Relaxed surfaces of InHf4S8 (R-3m)

Miller indices refer to the conventional cell with roughly a = 7.2 Å, c = 22.9 Å. A slab's termination, or an adsorbate's site, needn't be the most stable one. Unless it was free, the lattice is the bulk crystal's, which may come from another functional.

A (0001) slab (16 Hf, 4 In and 32 S atoms), relaxed in r2SCAN:
52
Lattice="7.2381 0 0 0 12.5367 0 0 0 30.2199" pbc="T T F"
In 0 0.016 7.85
S 1.809 1.045 9.839
S 5.429 1.045 9.839
S 0 4.161 9.839
S 3.619 4.157 9.822
S 1.801 7.328 9.822
S 5.438 7.328 9.822
S 0 10.468 9.84
S 3.619 10.475 9.866
Hf 0 2.105 11.332
Hf 3.619 2.123 11.325
Hf 1.82 5.232 11.257
Hf 5.418 5.232 11.257
Hf 0 8.328 11.291
Hf 3.619 8.347 11.27
Hf 1.818 11.492 11.345
Hf 5.42 11.492 11.345
S 3.619 6.266 12.735
S 0 0.007 12.777
S 3.619 0.012 12.802
S 1.811 3.152 12.781
S 5.427 3.152 12.781
S 0 6.26 12.753
S 1.811 9.39 12.774
S 5.427 9.39 12.774
In 0 4.229 15.117
In 3.619 10.397 15.102
S 0 2.078 17.418
S 3.619 2.083 17.443
S 1.808 5.236 17.445
S 5.43 5.236 17.445
S 1.808 11.474 17.439
S 5.43 11.474 17.439
S 0 8.36 17.485
S 3.619 8.366 17.467
Hf 1.801 3.134 18.875
Hf 5.437 3.134 18.875
Hf 0 6.279 18.95
Hf 3.619 6.298 18.929
Hf 0 12.503 18.895
Hf 3.619 12.521 18.888
Hf 1.799 9.394 18.963
Hf 5.439 9.394 18.963
S 1.81 1.045 20.381
S 5.428 1.045 20.381
S 0 4.151 20.354
S 3.619 4.158 20.38
S 1.818 7.298 20.398
S 5.42 7.298 20.398
S 0 10.469 20.398
S 3.619 10.465 20.381
In 3.619 2.073 22.37

A (0001) slab (8 Hf, 2 In and 16 S atoms), relaxed in r2SCAN with the first 9 atoms held:
26
Lattice="7.2381 0 0 -3.619 6.2683 0 0 0 27.8905" pbc="T T F"
Hf 0 2.089 11.305
Hf 3.619 2.089 11.305
Hf -1.81 5.224 11.305
Hf 1.81 5.224 11.305
S 0 0 12.754
S 3.619 0.001 12.781
S 1.81 3.134 12.781
S 5.428 3.134 12.781
In 0 4.179 15.11
In 0 0 7.855
S 1.809 1.045 9.799
S 5.429 1.045 9.799
S 0 4.179 9.84
S 3.619 4.179 9.799
S 0 2.096 17.407
S 3.619 2.089 17.427
S -1.804 5.221 17.407
S 1.804 5.221 17.407
Hf 0 0 18.885
Hf 3.619 0.007 18.898
Hf 1.816 3.131 18.898
Hf 5.422 3.131 18.898
S 1.801 1.04 20.33
S 5.437 1.04 20.33
S 0 4.179 20.326
S 3.619 4.189 20.33
